Relaxed structures from a DFT study of these cases:
- a 2-atom Rh cluster on Ir(111)
- a single Rh adatom on Ir(111)
- a 3-atom Rh cluster on Ir(111)
- a 4-atom Rh cluster on Ir(111)
- a 5-atom Rh cluster on Ir(111)
- a 6-atom Rh cluster on Ir(111)

They can include metastable forms and reference structures, such as a clean host or a free molecule. Learned potentials proposed many of the starting structures, and made any amorphous part.

A slab (Ir64Rh5), relaxed in PBEsol with the first 32 atoms held:
69
Lattice="10.834 0 0 5.417 9.3825 0 0 0 25.0764" pbc="T T F"
Ir 1.355 0.782 1.998
Ir 4.063 0.782 1.998
Ir 6.772 0.782 1.998
Ir 9.48 0.782 1.998
Ir 2.708 3.127 1.998
Ir 5.417 3.127 1.998
Ir 8.125 3.127 1.998
Ir 10.834 3.127 1.998
Ir 4.063 5.473 1.998
Ir 6.772 5.473 1.998
Ir 9.48 5.473 1.998
Ir 12.188 5.473 1.998
Ir 5.417 7.819 1.998
Ir 8.125 7.819 1.998
Ir 10.834 7.819 1.998
Ir 13.542 7.819 1.998
Ir 2.708 1.564 4.21
Ir 5.417 1.564 4.21
Ir 8.125 1.564 4.21
Ir 10.834 1.564 4.21
Ir 4.063 3.909 4.21
Ir 6.772 3.909 4.21
Ir 9.48 3.909 4.21
Ir 12.189 3.909 4.21
Ir 5.417 6.255 4.21
Ir 8.125 6.255 4.21
Ir 10.834 6.255 4.21
Ir 13.542 6.255 4.21
Ir 6.772 8.601 4.21
Ir 9.48 8.601 4.21
Ir 12.188 8.601 4.21
Ir 14.897 8.601 4.21
Ir 5.412 0.002 6.386
Ir 1.355 2.335 6.401
Ir 4.062 2.347 6.394
Ir 6.768 2.349 6.386
Ir 9.481 2.338 6.394
Ir 2.718 4.696 6.401
Ir 5.418 4.699 6.406
Ir 8.119 4.696 6.387
Ir 10.84 4.688 6.393
Ir 4.068 7.038 6.417
Ir 6.763 7.042 6.415
Ir 9.473 7.041 6.387
Ir 12.195 7.04 6.394
Ir 5.419 9.378 6.417
Ir 8.12 9.379 6.407
Ir 13.549 9.379 6.407
Ir 9.485 5.469 8.549
Ir 1.409 0.814 8.615
Ir 4.074 0.788 8.568
Ir 6.749 0.794 8.557
Ir 9.413 0.831 8.606
Ir 2.709 3.127 8.573
Ir 5.418 3.116 8.567
Ir 8.114 3.144 8.557
Ir 10.828 3.133 8.6
Ir 4.062 5.41 8.616
Ir 6.798 5.445 8.611
Ir 12.18 5.476 8.599
Ir 5.421 7.817 8.582
Ir 8.163 7.81 8.612
Ir 10.813 7.819 8.558
Ir 13.466 7.851 8.606
Rh 10.835 1.416 10.631
Rh 5.453 6.314 10.643
Rh 13.672 6.329 10.631
Rh 6.738 8.54 10.643
Rh 14.913 8.592 10.642

A slab (Ir64Rh5, net moment 3.3 μB), relaxed in RPBE with the first 32 atoms held:
69
Lattice="10.9924 0 0 5.4962 9.5197 0 0 0 25.4431" pbc="T T F"
Ir 1.375 0.794 2.027
Ir 4.122 0.794 2.027
Ir 6.871 0.794 2.027
Ir 9.619 0.794 2.027
Ir 2.748 3.173 2.027
Ir 5.496 3.173 2.027
Ir 8.244 3.173 2.027
Ir 10.992 3.173 2.027
Ir 4.122 5.553 2.027
Ir 6.871 5.553 2.027
Ir 9.619 5.553 2.027
Ir 12.367 5.553 2.027
Ir 5.496 7.933 2.027
Ir 8.244 7.933 2.027
Ir 10.992 7.933 2.027
Ir 13.74 7.933 2.027
Ir 2.748 1.586 4.272
Ir 5.496 1.586 4.272
Ir 8.244 1.586 4.272
Ir 10.992 1.586 4.272
Ir 4.122 3.966 4.272
Ir 6.871 3.966 4.272
Ir 9.619 3.966 4.272
Ir 12.367 3.966 4.272
Ir 5.496 6.347 4.272
Ir 8.244 6.347 4.272
Ir 10.992 6.347 4.272
Ir 13.74 6.347 4.272
Ir 6.871 8.727 4.272
Ir 9.619 8.727 4.272
Ir 12.367 8.727 4.272
Ir 15.115 8.727 4.272
Ir 0.008 0.004 6.471
Ir 2.751 0.001 6.479
Ir 5.493 0.003 6.497
Ir 1.386 2.387 6.494
Ir 4.123 2.378 6.49
Ir 6.868 2.386 6.482
Ir 9.626 2.385 6.471
Ir 5.492 4.757 6.48
Ir 8.24 4.763 6.499
Ir 10.995 4.762 6.479
Ir 13.739 4.761 6.49
Ir 4.126 7.135 6.482
Ir 6.871 7.135 6.499
Ir 9.62 7.141 6.481
Ir 12.367 7.136 6.496
Ir 13.735 9.517 6.471
Ir 5.531 3.157 8.641
Ir 4.126 5.591 8.64
Ir 1.358 0.778 8.679
Ir 4.117 0.767 8.746
Ir 6.894 0.775 8.69
Ir 9.621 0.795 8.673
Ir 2.703 3.147 8.74
Ir 8.262 3.175 8.745
Ir 10.972 3.167 8.679
Ir 6.905 5.573 8.743
Ir 9.643 5.561 8.689
Ir 12.342 5.562 8.746
Ir 5.506 7.948 8.745
Ir 10.995 7.934 8.691
Ir 8.263 7.951 8.689
Ir 13.736 7.963 8.69
Rh 4.327 2.593 10.801
Rh 6.633 3.919 10.831
Rh 3.034 4.831 10.8
Rh 5.337 6.165 10.831
Rh 4.818 4.369 12.616

A slab (Ir64Rh5, net moment 2.2 μB), relaxed in PBEsol with the first 32 atoms held:
69
Lattice="10.834 0 0 5.417 9.3825 0 0 0 25.0764" pbc="T T F"
Ir 1.355 0.782 1.998
Ir 4.063 0.782 1.998
Ir 6.772 0.782 1.998
Ir 9.48 0.782 1.998
Ir 2.708 3.127 1.998
Ir 5.417 3.127 1.998
Ir 8.125 3.127 1.998
Ir 10.834 3.127 1.998
Ir 4.063 5.473 1.998
Ir 6.772 5.473 1.998
Ir 9.48 5.473 1.998
Ir 12.188 5.473 1.998
Ir 5.417 7.819 1.998
Ir 8.125 7.819 1.998
Ir 10.834 7.819 1.998
Ir 13.542 7.819 1.998
Ir 2.708 1.564 4.21
Ir 5.417 1.564 4.21
Ir 8.125 1.564 4.21
Ir 10.834 1.564 4.21
Ir 4.063 3.909 4.21
Ir 6.772 3.909 4.21
Ir 9.48 3.909 4.21
Ir 12.189 3.909 4.21
Ir 5.417 6.255 4.21
Ir 8.125 6.255 4.21
Ir 10.834 6.255 4.21
Ir 13.542 6.255 4.21
Ir 6.772 8.601 4.21
Ir 9.48 8.601 4.21
Ir 12.188 8.601 4.21
Ir 14.897 8.601 4.21
Ir 0.007 0.004 6.383
Ir 2.712 0.001 6.393
Ir 5.414 0.003 6.411
Ir 4.061 2.342 6.398
Ir 6.773 2.349 6.392
Ir 9.487 2.349 6.383
Ir 1.363 2.351 6.403
Ir 5.415 4.69 6.384
Ir 8.124 4.693 6.41
Ir 10.837 4.694 6.392
Ir 13.538 4.692 6.398
Ir 4.066 7.037 6.392
Ir 6.772 7.035 6.41
Ir 9.482 7.038 6.395
Ir 12.189 7.033 6.411
Ir 13.536 9.379 6.387
Ir 5.45 3.118 8.506
Ir 4.071 5.506 8.506
Ir 1.338 0.766 8.559
Ir 4.058 0.758 8.629
Ir 6.792 0.767 8.575
Ir 9.482 0.783 8.553
Ir 2.66 3.099 8.612
Ir 8.14 3.131 8.629
Ir 10.812 3.121 8.559
Ir 6.806 5.493 8.615
Ir 9.503 5.48 8.569
Ir 12.165 5.481 8.629
Ir 5.427 7.83 8.629
Ir 8.143 7.835 8.569
Ir 10.837 7.82 8.572
Ir 13.54 7.844 8.575
Rh 4.263 2.561 10.62
Rh 2.994 4.758 10.62
Rh 6.533 3.866 10.655
Rh 5.26 6.071 10.655
Rh 4.744 4.304 12.388

A slab (Ir64Rh6, net moment 6.7 μB), relaxed in r2SCAN+rVV10 with the first 32 atoms held:
70
Lattice="10.8442 0 0 5.4221 9.3913 0 0 0 25.1" pbc="T T F"
Ir 1.356 0.783 2
Ir 4.067 0.783 2
Ir 6.778 0.783 2
Ir 9.489 0.783 2
Ir 2.711 3.13 2
Ir 5.422 3.13 2
Ir 8.133 3.13 2
Ir 10.844 3.13 2
Ir 4.067 5.478 2
Ir 6.778 5.478 2
Ir 9.489 5.478 2
Ir 12.2 5.478 2
Ir 5.422 7.826 2
Ir 8.133 7.826 2
Ir 10.844 7.826 2
Ir 13.555 7.826 2
Ir 2.711 1.565 4.214
Ir 5.422 1.565 4.214
Ir 8.133 1.565 4.214
Ir 10.844 1.565 4.214
Ir 4.067 3.913 4.214
Ir 6.778 3.913 4.214
Ir 9.489 3.913 4.214
Ir 12.2 3.913 4.214
Ir 5.422 6.261 4.214
Ir 8.133 6.261 4.214
Ir 10.844 6.261 4.214
Ir 13.555 6.261 4.214
Ir 6.778 8.609 4.214
Ir 9.489 8.609 4.214
Ir 12.2 8.609 4.214
Ir 14.911 8.609 4.214
Ir 5.421 0.001 6.392
Ir 8.134 0.001 6.393
Ir 1.355 2.348 6.398
Ir 4.074 2.352 6.4
Ir 6.777 2.355 6.416
Ir 9.481 2.352 6.4
Ir 2.718 4.699 6.4
Ir 5.429 4.7 6.415
Ir 8.126 4.7 6.414
Ir 10.837 4.7 6.4
Ir 4.073 7.04 6.416
Ir 6.777 7.035 6.414
Ir 9.482 7.04 6.416
Ir 12.2 7.042 6.392
Ir 5.422 9.383 6.4
Ir 8.133 9.383 6.4
Ir 1.355 0.792 8.601
Ir 4.071 0.78 8.576
Ir 6.777 0.765 8.572
Ir 9.484 0.78 8.578
Ir 2.702 3.125 8.601
Ir 5.412 3.073 8.622
Ir 8.142 3.074 8.621
Ir 10.853 3.125 8.601
Ir 4.012 5.498 8.622
Ir 6.777 5.478 8.565
Ir 9.542 5.498 8.622
Ir 12.2 5.483 8.576
Ir 10.858 7.834 8.572
Ir 13.54 7.834 8.572
Ir 5.378 7.862 8.621
Ir 8.177 7.863 8.622
Rh 4.147 3.959 10.665
Rh 6.777 3.971 10.695
Rh 9.408 3.959 10.665
Rh 5.473 6.231 10.695
Rh 8.082 6.231 10.695
Rh 6.777 8.515 10.665

A slab (Ir64Rh6, net moment 6.6 μB), relaxed in r2SCAN+rVV10 with the first 32 atoms held:
70
Lattice="10.8442 0 0 5.4221 9.3913 0 0 0 25.1" pbc="T T F"
Ir 1.356 0.783 2
Ir 4.067 0.783 2
Ir 6.778 0.783 2
Ir 9.489 0.783 2
Ir 2.711 3.13 2
Ir 5.422 3.13 2
Ir 8.133 3.13 2
Ir 10.844 3.13 2
Ir 4.067 5.478 2
Ir 6.778 5.478 2
Ir 9.489 5.478 2
Ir 12.2 5.478 2
Ir 5.422 7.826 2
Ir 8.133 7.826 2
Ir 10.844 7.826 2
Ir 13.555 7.826 2
Ir 2.711 1.565 4.214
Ir 5.422 1.565 4.214
Ir 8.133 1.565 4.214
Ir 10.844 1.565 4.214
Ir 4.067 3.913 4.214
Ir 6.778 3.913 4.214
Ir 9.489 3.913 4.214
Ir 12.2 3.913 4.214
Ir 5.422 6.261 4.214
Ir 8.133 6.261 4.214
Ir 10.844 6.261 4.214
Ir 13.555 6.261 4.214
Ir 6.778 8.609 4.214
Ir 9.489 8.609 4.214
Ir 12.2 8.609 4.214
Ir 14.911 8.609 4.214
Ir 0.002 0.004 6.415
Ir 8.139 0.001 6.413
Ir 1.361 2.344 6.398
Ir 4.075 2.348 6.388
Ir 6.783 2.349 6.402
Ir 9.497 2.349 6.401
Ir 2.708 4.692 6.415
Ir 5.42 4.697 6.402
Ir 8.129 4.698 6.397
Ir 10.847 4.687 6.401
Ir 4.066 7.043 6.403
Ir 6.775 7.045 6.402
Ir 9.491 7.038 6.402
Ir 12.202 7.038 6.413
Ir 8.137 9.384 6.389
Ir 10.849 9.389 6.399
Ir 8.109 3.115 8.538
Ir 9.49 5.507 8.538
Ir 9.474 0.747 8.634
Ir 1.381 0.751 8.62
Ir 4.066 0.782 8.565
Ir 6.777 0.782 8.629
Ir 2.751 3.123 8.621
Ir 5.398 3.122 8.577
Ir 10.867 3.117 8.561
Ir 4.079 5.479 8.584
Ir 6.741 5.499 8.609
Ir 12.222 5.508 8.633
Ir 5.426 7.813 8.585
Ir 10.844 7.828 8.629
Ir 13.555 7.826 8.584
Ir 8.129 7.851 8.577
Rh 8.298 4.6 10.593
Rh 10.865 1.612 10.656
Rh 8.329 1.94 10.729
Rh 12.169 3.873 10.657
Rh 10.616 5.905 10.729
Rh 10.084 3.569 12.036

A slab (Ir64Rh6, net moment 1 μB), relaxed in RPBE with the first 32 atoms held:
70
Lattice="10.9924 0 0 5.4962 9.5197 0 0 0 25.4431" pbc="T T F"
Ir 1.375 0.794 2.027
Ir 4.122 0.794 2.027
Ir 6.871 0.794 2.027
Ir 9.619 0.794 2.027
Ir 2.748 3.173 2.027
Ir 5.496 3.173 2.027
Ir 8.244 3.173 2.027
Ir 10.992 3.173 2.027
Ir 4.122 5.553 2.027
Ir 6.871 5.553 2.027
Ir 9.619 5.553 2.027
Ir 12.367 5.553 2.027
Ir 5.496 7.933 2.027
Ir 8.244 7.933 2.027
Ir 10.992 7.933 2.027
Ir 13.74 7.933 2.027
Ir 2.748 1.586 4.272
Ir 5.496 1.586 4.272
Ir 8.244 1.586 4.272
Ir 10.992 1.586 4.272
Ir 4.122 3.966 4.272
Ir 6.871 3.966 4.272
Ir 9.619 3.966 4.272
Ir 12.367 3.966 4.272
Ir 5.496 6.347 4.272
Ir 8.244 6.347 4.272
Ir 10.992 6.347 4.272
Ir 13.74 6.347 4.272
Ir 6.871 8.727 4.272
Ir 9.619 8.727 4.272
Ir 12.367 8.727 4.272
Ir 15.115 8.727 4.272
Ir 5.496 0 6.473
Ir 8.245 0 6.473
Ir 1.374 2.38 6.488
Ir 4.131 2.387 6.483
Ir 6.87 2.392 6.501
Ir 9.609 2.387 6.483
Ir 2.759 4.764 6.483
Ir 5.506 4.766 6.513
Ir 8.234 4.766 6.513
Ir 10.982 4.764 6.483
Ir 4.133 7.134 6.501
Ir 6.87 7.128 6.513
Ir 9.608 7.134 6.501
Ir 12.366 7.139 6.473
Ir 5.498 9.509 6.483
Ir 8.243 9.509 6.483
Ir 1.374 0.799 8.714
Ir 4.126 0.791 8.683
Ir 6.87 0.774 8.681
Ir 9.615 0.791 8.683
Ir 5.485 3.102 8.741
Ir 8.256 3.102 8.741
Ir 2.743 3.17 8.714
Ir 10.998 3.17 8.714
Ir 4.055 5.579 8.741
Ir 6.87 5.553 8.718
Ir 9.686 5.579 8.741
Ir 12.367 5.558 8.683
Ir 11.01 7.943 8.681
Ir 13.724 7.943 8.681
Ir 5.441 7.979 8.741
Ir 8.3 7.979 8.741
Rh 4.254 4.043 10.819
Rh 6.87 3.977 10.824
Rh 9.487 4.043 10.819
Rh 5.505 6.341 10.824
Rh 8.236 6.342 10.824
Rh 6.87 8.575 10.819

A slab (Ir64Rh6), relaxed in PBEsol with the first 32 atoms held:
70
Lattice="10.834 0 0 5.417 9.3825 0 0 0 25.0764" pbc="T T F"
Ir 1.355 0.782 1.998
Ir 4.063 0.782 1.998
Ir 6.772 0.782 1.998
Ir 9.48 0.782 1.998
Ir 2.708 3.127 1.998
Ir 5.417 3.127 1.998
Ir 8.125 3.127 1.998
Ir 10.834 3.127 1.998
Ir 4.063 5.473 1.998
Ir 6.772 5.473 1.998
Ir 9.48 5.473 1.998
Ir 12.188 5.473 1.998
Ir 5.417 7.819 1.998
Ir 8.125 7.819 1.998
Ir 10.834 7.819 1.998
Ir 13.542 7.819 1.998
Ir 2.708 1.564 4.21
Ir 5.417 1.564 4.21
Ir 8.125 1.564 4.21
Ir 10.834 1.564 4.21
Ir 4.063 3.909 4.21
Ir 6.772 3.909 4.21
Ir 9.48 3.909 4.21
Ir 12.189 3.909 4.21
Ir 5.417 6.255 4.21
Ir 8.125 6.255 4.21
Ir 10.834 6.255 4.21
Ir 13.542 6.255 4.21
Ir 6.772 8.601 4.21
Ir 9.48 8.601 4.21
Ir 12.188 8.601 4.21
Ir 14.897 8.601 4.21
Ir 5.417 0 6.387
Ir 8.126 0 6.387
Ir 1.354 2.346 6.397
Ir 4.069 2.351 6.394
Ir 6.771 2.354 6.407
Ir 9.473 2.351 6.394
Ir 2.716 4.694 6.394
Ir 5.425 4.696 6.422
Ir 8.118 4.696 6.422
Ir 10.826 4.694 6.394
Ir 4.07 7.032 6.407
Ir 6.771 7.028 6.422
Ir 9.472 7.032 6.407
Ir 12.188 7.036 6.387
Ir 5.419 9.374 6.394
Ir 8.124 9.374 6.394
Ir 1.354 0.785 8.596
Ir 4.065 0.78 8.566
Ir 6.771 0.765 8.561
Ir 9.477 0.78 8.566
Ir 2.705 3.126 8.596
Ir 5.41 3.058 8.612
Ir 8.133 3.058 8.612
Ir 10.837 3.126 8.596
Ir 3.999 5.502 8.612
Ir 6.771 5.473 8.59
Ir 9.544 5.502 8.612
Ir 12.188 5.476 8.566
Ir 10.849 7.827 8.561
Ir 13.528 7.827 8.561
Ir 5.36 7.86 8.612
Ir 8.182 7.86 8.612
Rh 4.206 3.992 10.649
Rh 9.336 3.992 10.649
Rh 6.771 8.435 10.649
Rh 6.771 3.926 10.655
Rh 5.431 6.247 10.655
Rh 8.111 6.247 10.655

A slab (Ir64Rh6, net moment 2.8 μB), relaxed in RPBE with the first 32 atoms held:
70
Lattice="10.9924 0 0 5.4962 9.5197 0 0 0 25.4431" pbc="T T F"
Ir 1.375 0.794 2.027
Ir 4.122 0.794 2.027
Ir 6.871 0.794 2.027
Ir 9.619 0.794 2.027
Ir 2.748 3.173 2.027
Ir 5.496 3.173 2.027
Ir 8.244 3.173 2.027
Ir 10.992 3.173 2.027
Ir 4.122 5.553 2.027
Ir 6.871 5.553 2.027
Ir 9.619 5.553 2.027
Ir 12.367 5.553 2.027
Ir 5.496 7.933 2.027
Ir 8.244 7.933 2.027
Ir 10.992 7.933 2.027
Ir 13.74 7.933 2.027
Ir 2.748 1.586 4.272
Ir 5.496 1.586 4.272
Ir 8.244 1.586 4.272
Ir 10.992 1.586 4.272
Ir 4.122 3.966 4.272
Ir 6.871 3.966 4.272
Ir 9.619 3.966 4.272
Ir 12.367 3.966 4.272
Ir 5.496 6.347 4.272
Ir 8.244 6.347 4.272
Ir 10.992 6.347 4.272
Ir 13.74 6.347 4.272
Ir 6.871 8.727 4.272
Ir 9.619 8.727 4.272
Ir 12.367 8.727 4.272
Ir 15.115 8.727 4.272
Ir 0.002 0.005 6.502
Ir 8.252 0.002 6.498
Ir 1.38 2.377 6.487
Ir 4.131 2.381 6.469
Ir 6.882 2.384 6.487
Ir 9.63 2.381 6.487
Ir 10.997 4.75 6.487
Ir 2.745 4.756 6.502
Ir 5.497 4.761 6.487
Ir 8.245 4.76 6.483
Ir 4.123 7.139 6.484
Ir 6.87 7.139 6.487
Ir 9.621 7.128 6.487
Ir 12.369 7.132 6.498
Ir 8.248 9.512 6.469
Ir 10.996 9.518 6.481
Ir 1.399 0.757 8.745
Ir 4.119 0.795 8.673
Ir 6.867 0.789 8.745
Ir 2.792 3.17 8.745
Ir 5.468 3.162 8.687
Ir 8.213 3.154 8.654
Ir 11.018 3.159 8.68
Ir 4.14 5.556 8.695
Ir 6.831 5.576 8.73
Ir 9.62 5.591 8.654
Ir 5.502 7.917 8.695
Ir 10.995 7.938 8.745
Ir 13.743 7.931 8.694
Ir 8.24 7.963 8.687
Ir 9.601 0.753 8.752
Ir 12.393 5.588 8.752
Rh 8.411 4.664 10.72
Rh 10.998 1.641 10.791
Rh 12.322 3.934 10.791
Rh 8.441 1.971 10.876
Rh 10.758 5.984 10.875
Rh 10.211 3.625 12.205

A slab (Ir64Rh6, net moment 0.8 μB), relaxed in PBEsol with the first 32 atoms held:
70
Lattice="10.834 0 0 5.417 9.3825 0 0 0 25.0764" pbc="T T F"
Ir 1.355 0.782 1.998
Ir 4.063 0.782 1.998
Ir 6.772 0.782 1.998
Ir 9.48 0.782 1.998
Ir 2.708 3.127 1.998
Ir 5.417 3.127 1.998
Ir 8.125 3.127 1.998
Ir 10.834 3.127 1.998
Ir 4.063 5.473 1.998
Ir 6.772 5.473 1.998
Ir 9.48 5.473 1.998
Ir 12.188 5.473 1.998
Ir 5.417 7.819 1.998
Ir 8.125 7.819 1.998
Ir 10.834 7.819 1.998
Ir 13.542 7.819 1.998
Ir 2.708 1.564 4.21
Ir 5.417 1.564 4.21
Ir 8.125 1.564 4.21
Ir 10.834 1.564 4.21
Ir 4.063 3.909 4.21
Ir 6.772 3.909 4.21
Ir 9.48 3.909 4.21
Ir 12.189 3.909 4.21
Ir 5.417 6.255 4.21
Ir 8.125 6.255 4.21
Ir 10.834 6.255 4.21
Ir 13.542 6.255 4.21
Ir 6.772 8.601 4.21
Ir 9.48 8.601 4.21
Ir 12.188 8.601 4.21
Ir 14.897 8.601 4.21
Ir 0.004 0.004 6.412
Ir 8.131 0.001 6.41
Ir 1.362 2.341 6.397
Ir 4.073 2.346 6.381
Ir 6.781 2.348 6.398
Ir 9.491 2.344 6.394
Ir 2.707 4.686 6.411
Ir 5.417 4.692 6.4
Ir 8.123 4.693 6.391
Ir 10.841 4.683 6.394
Ir 4.063 7.037 6.398
Ir 6.77 7.037 6.4
Ir 9.482 7.027 6.398
Ir 12.191 7.032 6.409
Ir 8.13 9.374 6.381
Ir 10.837 9.381 6.39
Ir 8.099 3.108 8.525
Ir 9.483 5.506 8.525
Ir 1.38 0.747 8.619
Ir 9.46 0.747 8.628
Ir 4.062 0.783 8.552
Ir 6.77 0.781 8.623
Ir 2.752 3.122 8.619
Ir 5.393 3.117 8.57
Ir 10.856 3.115 8.555
Ir 4.073 5.477 8.575
Ir 6.72 5.503 8.606
Ir 12.209 5.508 8.628
Ir 5.419 7.808 8.575
Ir 8.123 7.845 8.57
Ir 10.834 7.82 8.623
Ir 13.543 7.819 8.575
Rh 8.226 4.632 10.537
Rh 10.855 1.614 10.617
Rh 12.156 3.867 10.617
Rh 8.356 1.978 10.707
Rh 10.591 5.849 10.707
Rh 10.033 3.591 11.938
